Relaxed surfaces of MgGaAl2 (P4/mmm)

Miller indices refer to the conventional cell with roughly a = 4.1 Å, c = 4.2 Å. A slab's termination, or an adsorbate's site, needn't be the most stable one. Unless it was free, the lattice is the bulk crystal's, which may come from another functional.

A (001) slab (8 Al, 4 Ga and 4 Mg atoms), relaxed in r2SCAN with the first 8 atoms held:
16
Lattice="4.0676 0 0 0 4.0676 0 0 0 28.8915" pbc="T T F"
Mg 0 0 11.323
Ga 2.034 2.034 11.323
Al 2.034 0 13.405
Al 0 2.034 13.405
Mg 0 0 15.487
Ga 2.034 2.034 15.487
Al 2.034 0 17.568
Al 0 2.034 17.568
Mg 0 0 6.939
Ga 2.034 2.034 7.27
Al 2.034 0 9.171
Al 0 2.034 9.171
Mg 0 0 19.681
Ga 2.034 2.034 19.663
Al 2.034 0 21.774
Al 0 2.034 21.774

A (112) slab (14 Al, 7 Ga and 7 Mg atoms), relaxed in r2SCAN:
28
Lattice="5.7525 0 0 0 7.101 0 0 0 26.1243" pbc="T T F"
Al 5.645 6.277 7.633
Mg 5.649 1.959 7.809
Ga 2.772 2.327 8.054
Al 1.371 4.436 8.737
Al 4.171 4.434 8.737
Mg 2.775 6.959 9.142
Ga 5.652 0.187 10.041
Al 1.375 2.362 10.523
Al 4.176 2.362 10.523
Mg 5.65 4.787 11.316
Ga 2.774 4.852 11.261
Al 1.386 0.1 12.222
Al 4.166 0.099 12.221
Mg 2.776 2.552 13.062
Ga 5.652 2.552 13.062
Al 1.386 5.004 13.902
Al 4.166 5.004 13.903
Mg 5.65 0.317 14.808
Ga 2.774 0.252 14.863
Al 1.375 2.741 15.601
Al 4.176 2.742 15.601
Ga 5.652 4.917 16.083
Mg 2.775 5.246 16.982
Al 1.371 0.668 17.387
Al 4.171 0.669 17.387
Ga 2.772 2.777 18.07
Mg 5.649 3.145 18.316
Al 5.645 5.927 18.492

A (111) slab (14 Al, 7 Ga and 7 Mg atoms), relaxed in r2SCAN:
28
Lattice="5.7525 0 0 2.8762 5.0602 0 0 0 28.5185" pbc="T T F"
Mg 5.752 3.351 6.883
Al 1.438 0.825 7.102
Al 4.314 0.825 7.102
Ga 2.876 3.362 7.108
Al 4.31 4.252 9.444
Al 7.195 4.252 9.444
Mg 2.876 1.722 9.499
Ga 5.752 1.763 9.484
Mg 5.752 0.122 11.846
Ga 2.876 0.112 11.853
Al 4.32 2.654 11.864
Al 7.185 2.654 11.864
Al 1.438 1.051 14.259
Al 4.314 1.051 14.259
Ga 2.876 3.581 14.259
Mg 5.752 3.581 14.259
Mg 2.876 1.98 16.672
Ga 5.752 1.989 16.666
Al 4.32 4.508 16.655
Al 7.185 4.508 16.655
Ga 2.876 0.339 19.034
Mg 5.752 0.38 19.019
Al 4.31 2.909 19.075
Al 7.195 2.909 19.075
Al 1.438 1.277 21.416
Al 4.314 1.277 21.416
Ga 2.876 3.8 21.411
Mg 5.752 3.81 21.635

A (113) slab (18 Al, 9 Ga and 9 Mg atoms), relaxed in r2SCAN:
36
Lattice="5.7525 0 0 2.8762 9.5806 0 0 0 24.319" pbc="T T F"
Mg 5.752 6.696 7.099
Al 1.449 1.988 7.249
Al 4.303 1.988 7.249
Ga 2.876 7.072 7.3
Mg 2.876 4.404 8.006
Al 4.345 9.063 8.324
Al 7.16 9.063 8.324
Ga 5.752 4.171 8.424
Al 4.312 6.479 9.649
Al 7.193 6.479 9.649
Mg 5.752 1.638 9.701
Ga 2.876 1.805 9.741
Al 1.46 3.954 10.841
Al 4.293 3.954 10.841
Ga 2.876 8.717 10.881
Mg 5.752 8.746 10.896
Al 1.438 1.419 12.16
Al 4.314 1.419 12.16
Mg 2.876 6.209 12.16
Ga 5.752 6.209 12.16
Ga 2.876 3.701 13.438
Mg 5.752 3.672 13.423
Al 4.293 8.464 13.478
Al 7.212 8.464 13.478
Ga 5.752 1.032 14.578
Mg 2.876 1.199 14.618
Al 4.312 5.938 14.67
Al 7.193 5.938 14.67
Ga 5.752 8.246 15.895
Al 1.408 3.354 15.995
Al 4.345 3.354 15.995
Mg 2.876 8.013 16.313
Ga 2.876 5.346 17.019
Al 1.427 0.849 17.07
Al 4.326 0.849 17.07
Mg 5.752 5.722 17.22

A (001) slab (32 Al, 16 Ga and 16 Mg atoms), relaxed in r2SCAN:
64
Lattice="5.7525 0 0 0 11.5049 0 0 0 30.9731" pbc="T T F"
Mg 0 0.186 6.99
Mg 2.876 2.69 6.99
Ga 0 2.944 7.289
Ga 2.876 11.437 7.289
Al 1.461 4.388 9.018
Al 4.292 4.388 9.018
Al 1.416 9.994 9.018
Al 4.337 9.994 9.018
Al 1.438 7.191 9.153
Al 4.314 7.191 9.153
Al 1.438 1.438 9.253
Al 4.314 1.438 9.253
Mg 2.876 2.98 11.239
Mg 0 5.686 11.232
Mg 2.876 8.695 11.232
Mg 0 11.401 11.239
Ga 2.876 0.014 11.265
Ga 0 2.862 11.265
Ga 2.876 5.837 11.314
Ga 0 8.544 11.314
Al 1.438 1.438 13.352
Al 4.314 1.438 13.352
Al 1.437 4.319 13.403
Al 4.316 4.319 13.403
Al 1.438 7.191 13.363
Al 4.314 7.191 13.363
Al 1.44 10.063 13.403
Al 4.313 10.063 13.403
Mg 0 0.024 15.482
Ga 0 2.88 15.461
Mg 2.876 2.853 15.482
Ga 2.876 5.748 15.512
Mg 0 5.776 15.491
Ga 0 8.633 15.512
Mg 2.876 8.605 15.491
Ga 2.876 11.501 15.461
Al 1.438 1.438 17.61
Al 4.314 1.438 17.61
Al 1.44 4.31 17.571
Al 4.313 4.31 17.571
Al 1.438 7.191 17.621
Al 4.314 7.191 17.621
Al 1.437 10.071 17.571
Al 4.316 10.071 17.571
Ga 2.876 0.084 19.659
Ga 0 2.792 19.659
Mg 2.876 2.943 19.741
Mg 0 5.649 19.734
Ga 2.876 5.767 19.708
Ga 0 8.615 19.708
Mg 2.876 8.732 19.734
Mg 0 11.438 19.741
Al 1.438 7.191 21.72
Al 4.314 7.191 21.72
Al 1.438 1.438 21.82
Al 4.314 1.438 21.82
Al 1.416 4.241 21.955
Al 4.337 4.241 21.955
Al 1.461 10.14 21.955
Al 4.292 10.14 21.955
Ga 2.876 5.684 23.684
Ga 0 8.697 23.684
Mg 0 5.939 23.983
Mg 2.876 8.443 23.983
